Relaxed surfaces of LiSiS (P-3m1)

Miller indices refer to the conventional cell with roughly a = 3.9 Å, c = 8.2 Å. A slab's termination, or an adsorbate's site, needn't be the most stable one. Unless it was free, the lattice is the bulk crystal's, which may come from another functional.

A (0001) slab (4 Li, 4 S and 4 Si atoms), relaxed in r2SCAN:
12
Lattice="3.9793 0 0 -1.9896 3.4461 0 0 0 28.3445" pbc="T T F"
Li 0 2.297 7.218
S 1.99 1.149 7.537
Si 1.99 1.149 9.692
Si 0 2.297 10.473
S 0 2.297 12.621
Li 1.99 1.149 13.141
Li 0 2.297 15.204
S 1.99 1.149 15.723
Si 1.99 1.149 17.872
Si 0 2.297 18.653
S 0 2.297 20.807
Li 1.99 1.149 21.127

A (10-10) slab (10 Li, 10 S and 10 Si atoms), relaxed in r2SCAN:
30
Lattice="3.9793 0 0 0 8.1707 0 0 0 28.9932" pbc="T T F"
S 1.99 2.568 6.843
Li 1.99 5.039 6.965
Si 1.99 0.494 7.225
S 0 5.695 8
Li 0 2.973 8.061
Si 0 7.843 8.222
Li 0 5.151 10.344
S 0 2.545 10.406
Si 0 0.403 10.515
Li 1.99 3.055 11.598
S 1.99 5.654 11.551
Si 1.99 7.803 11.643
Si 1.99 0.383 13.931
S 1.99 2.532 13.918
Li 1.99 5.133 13.877
Li 0 3.038 15.116
S 0 5.638 15.075
Si 0 7.788 15.063
Si 0 0.367 17.35
S 0 2.517 17.443
Li 0 5.116 17.395
Si 1.99 7.768 18.478
Li 1.99 3.019 18.65
S 1.99 5.625 18.587
Si 1.99 0.328 20.771
Li 1.99 5.197 20.932
S 1.99 2.476 20.993
Si 0 7.677 21.768
Li 0 3.132 22.028
S 0 5.603 22.151

A (12-32) slab (18 Li, 18 S and 18 Si atoms), relaxed in r2SCAN:
54
Lattice="9.0882 0 0 -3.4846 9.9347 0 0 0 25.0262" pbc="T T F"
S 4.869 7.668 7.331
Si -1.037 4.528 7.37
S -0.718 8.507 7.498
Li 0.536 6.622 8.019
Li 4.396 3.209 8.195
Li 3.982 9.503 8.343
S 5.97 1.401 8.376
Si 7.725 2.564 8.403
Si -2.446 7.821 8.468
S 2.237 2.346 8.904
Li 3.387 0.232 9.06
Si 6.949 5.526 9.208
Li 3.874 6.799 9.356
Si 0.412 1.696 9.744
S 5.014 4.801 9.843
S 1.37 6.095 10.207
Si -2.966 9.264 10.349
Li 2.67 4.086 10.488
Li 6.174 0.733 10.731
S 4.083 8.715 10.874
Si -0.525 5.383 10.972
S 0.486 9.699 11.421
Si -0.323 3.072 11.606
Li 1.872 7.765 11.839
Li 5.512 4.33 12.084
Si -1.427 9.065 12.186
S 6.844 2.384 12.273
S 3.115 3.5 12.753
Si -1.186 6.754 12.841
Li 4.448 1.554 12.942
Li 4.603 8.054 13.188
Si 1.195 2.813 13.421
S 5.989 6.12 13.606
Si 1.396 0.501 14.055
S 2.392 7.104 14.152
Li 3.785 5.151 14.295
Li 7.29 1.798 14.538
Si 0.352 6.555 14.677
S 5.105 9.724 14.819
S 4.945 1.083 15.184
Si 0.46 4.188 15.283
Li 2.601 9.02 15.67
Si 3.011 0.358 15.819
Li 6.573 5.652 15.966
S 7.722 3.538 16.122
Si 2.234 3.32 16.623
S 3.99 4.483 16.65
Si -0.168 7.998 16.558
Li 2.493 6.315 16.683
Li 5.563 2.675 16.831
Li -3.15 9.197 17.008
S -1.896 7.312 17.528
Si 1.908 1.356 17.656
S 1.606 8.151 17.696

A (11-20) slab (12 Li, 12 S and 12 Si atoms), relaxed in r2SCAN:
36
Lattice="6.8923 0 0 0 8.1707 0 0 0 24.0081" pbc="T T F"
S 5.713 2.571 6.728
Si 5.644 0.4 6.834
Li 5.637 5.059 6.782
S 1.075 5.708 6.988
Li 1.018 3.15 7.129
Si 0.778 7.681 7.586
Li 4.722 2.985 8.837
S 2.364 2.53 8.942
S 4.626 5.643 8.859
Si 4.725 7.792 8.949
Si 2.424 0.378 9.047
Li 2.327 5.151 8.981
S 5.798 2.517 10.921
Li 5.75 5.123 10.904
Si 5.81 0.364 10.965
Li 1.233 3.03 10.998
S 1.188 5.635 11.01
Si 1.214 7.787 11.015
Si 4.66 7.787 12.949
Si 2.364 0.364 12.998
S 2.351 2.517 13.042
Li 4.679 3.03 12.965
S 4.634 5.635 12.953
Li 2.304 5.123 13.059
Si 5.87 0.378 14.916
S 5.81 2.53 15.021
Li 5.773 5.151 14.982
Si 1.279 7.792 15.014
Li 1.276 2.985 15.126
S 1.18 5.643 15.104
Si 4.225 7.681 16.378
Li 4.464 3.15 16.835
S 4.521 5.708 16.976
Si 2.198 0.4 17.129
S 2.267 2.571 17.236
Li 2.191 5.059 17.181

A (20-21) slab (14 Li, 14 S and 14 Si atoms), relaxed in r2SCAN:
42
Lattice="3.9793 0 0 1.9896 16.7008 0 0 0 26.5615" pbc="T T F"
Li 1.989 5.708 7.01
Si 1.988 8.257 7.91
S 1.986 10.379 7.901
S 3.978 5.231 8.077
Li 1.992 12.589 8.745
Si 3.978 7.272 8.783
Li 3.976 10.286 9.198
S 3.973 1.592 9.735
Si 1.988 16.232 9.779
S 3.982 13.114 9.857
Li 3.985 4.176 10.204
Si 3.978 15.163 10.442
Li 1.984 1.888 11.049
Si 3.978 7.448 11.155
S 3.975 9.574 11.501
S 1.996 4.375 11.563
Li 3.983 12.039 12.025
Si 1.99 6.466 12.093
Li 1.986 9.722 12.803
Si 3.979 15.426 12.828
S 1.985 0.82 13.226
S 1.994 12.325 13.336
Si 1.99 14.42 13.733
Li 1.994 3.424 13.759
Li 3.975 1.106 14.536
Si 1.99 6.679 14.468
S 1.983 8.77 14.999
S 3.984 3.572 15.06
Si 3.98 5.698 15.406
Li 1.995 11.257 15.512
Si 1.991 14.684 16.12
Li 3.973 8.969 16.357
S 3.977 0.031 16.704
S 3.986 11.553 16.826
Si 3.981 13.614 16.783
Li 3.982 2.86 17.363
Li 1.987 0.557 17.816
Si 3.981 5.874 17.778
S 3.98 7.915 18.484
S 1.993 2.766 18.661
Si 1.991 4.888 18.652
Li 1.99 7.438 19.551

A (20-21) slab (14 Li, 14 S and 14 Si atoms), relaxed in r2SCAN:
42
Lattice="3.9793 0 0 1.9896 16.7008 0 0 0 26.5615" pbc="T T F"
Li 1.99 5.715 7.024
Si 1.99 8.3 7.949
S 1.99 10.41 7.943
S 3.979 5.255 8.084
Li 1.99 12.677 8.719
Si 3.979 7.293 8.79
Li 3.979 10.404 9.264
S 3.979 1.587 9.712
Si 1.99 16.212 9.715
S 3.979 13.112 9.859
Li 3.979 4.128 10.192
Si 3.979 15.172 10.441
Li 1.99 1.84 11.017
Si 3.979 7.461 11.173
S 1.99 4.379 11.546
S 3.979 9.579 11.53
Li 3.979 12.072 12.043
Si 1.99 6.461 12.086
Li 1.99 9.761 12.837
Si 3.979 15.42 12.819
S 1.99 0.82 13.214
S 1.99 12.325 13.348
Li 1.989 3.384 13.724
Si 1.99 14.426 13.743
Li 3.979 1.074 14.519
Si 1.99 6.684 14.476
S 3.979 3.566 15.031
S 1.99 8.766 15.015
Si 3.979 5.685 15.388
Li 1.989 11.306 15.544
Si 1.99 14.674 16.12
Li 3.979 9.018 16.37
S 3.979 0.033 16.703
S 3.979 11.559 16.849
Si 3.979 13.634 16.847
Li 3.979 2.742 17.298
Li 1.99 0.468 17.842
Si 3.979 5.852 17.772
S 3.979 7.89 18.478
S 1.99 2.736 18.618
Si 1.99 4.845 18.613
Li 1.99 7.43 19.537

A (30-31) slab (20 Li, 20 S and 20 Si atoms), relaxed in r2SCAN:
60
Lattice="3.9793 0 0 1.9896 24.7531 0 0 0 26.2864" pbc="T T F"
Li 1.99 5.912 6.953
S 1.99 10.654 7.607
Si 1.99 8.553 7.733
S 3.979 5.512 8.034
Li 1.99 13.004 8.195
Si 3.979 7.589 8.619
S 1.99 18.589 8.77
Li 3.979 10.774 8.927
Si 1.99 16.483 8.864
S 3.979 13.449 9.339
Li 1.99 20.959 9.26
Si 3.979 15.553 9.762
S 3.979 1.904 9.875
Si 1.99 24.585 10.006
Li 3.979 18.735 10.069
Li 3.979 4.498 10.2
S 3.979 21.493 10.364
Si 3.979 23.595 10.803
Si 3.979 7.896 10.989
Li 1.99 2.251 11.159
S 3.979 10.03 11.228
S 1.99 4.836 11.536
Li 3.979 12.563 11.584
Si 1.99 6.947 11.956
Si 3.979 15.93 12.123
S 3.979 18.062 12.375
Li 1.99 10.295 12.519
Li 3.979 20.63 12.627
S 1.99 12.89 12.875
Si 1.99 15.014 13.121
Si 3.979 24.002 13.165
S 1.99 1.373 13.412
Li 1.99 18.386 13.659
Li 1.99 3.968 13.768
S 1.99 20.954 13.911
Si 1.99 23.086 14.164
Si 1.99 7.316 14.331
Li 3.979 1.701 14.703
S 1.99 9.428 14.751
S 3.979 4.234 15.058
Li 1.99 12.012 15.127
Si 3.979 6.367 15.297
Si 1.99 15.421 15.483
S 1.99 17.523 15.923
Li 3.979 9.766 16.087
Li 1.99 20.282 16.217
Si 3.979 14.432 16.28
S 3.979 12.359 16.411
Si 1.99 23.463 16.524
S 3.979 0.815 16.947
Li 3.979 18.057 17.026
Li 3.979 3.489 17.359
Si 3.979 22.534 17.423
S 3.979 20.427 17.516
Si 3.979 6.674 17.668
Li 1.99 1.259 18.092
S 3.979 8.751 18.252
Si 1.99 5.71 18.553
S 1.99 3.609 18.679
Li 1.99 8.352 19.334

A (21-30) slab (16 Li, 16 S and 16 Si atoms), relaxed in r2SCAN:
48
Lattice="8.1707 0 0 0 10.5281 0 0 0 23.6118" pbc="T T F"
S 2.469 8.042 7.081
Li 3.08 5.691 7.338
S 5.601 5.749 7.273
Si 7.771 5.772 7.337
Li 4.997 7.973 7.301
Si 0.484 7.904 7.696
S 2.552 1.558 8.125
Li 5.071 1.572 8.239
Si 0.454 1.511 8.425
S 5.675 9.823 8.57
Li 2.941 9.814 8.664
Si 7.822 9.824 8.821
S 2.533 5.183 9.601
Li 5.177 5.225 9.551
Si 0.383 5.289 9.596
Li 2.981 2.897 10.074
S 5.662 2.944 10.058
Si 7.814 3.04 10.079
Li 5.147 9.098 10.826
S 2.531 9.061 10.908
Si 0.383 8.998 10.976
Li 3.045 6.754 11.323
S 5.651 6.804 11.285
Si 7.802 6.737 11.372
Si 0.369 2.287 12.24
S 2.52 2.22 12.327
Li 5.126 2.27 12.288
Si 7.787 0.026 12.636
S 5.639 10.492 12.704
Li 3.023 10.454 12.786
Si 0.357 5.984 13.533
Li 5.189 6.127 13.538
S 2.508 6.081 13.553
Si 7.788 3.735 14.016
S 5.637 3.841 14.011
Li 2.994 3.799 14.061
Si 0.349 9.728 14.791
Li 5.229 9.738 14.948
S 2.495 9.729 15.042
Si 7.716 7.513 15.186
Li 3.1 7.452 15.373
S 5.619 7.466 15.487
Si 7.687 1.12 15.916
Li 3.174 1.051 16.311
Si 0.4 3.252 16.275
S 2.569 3.275 16.338
Li 5.091 3.333 16.274
S 5.701 0.982 16.531
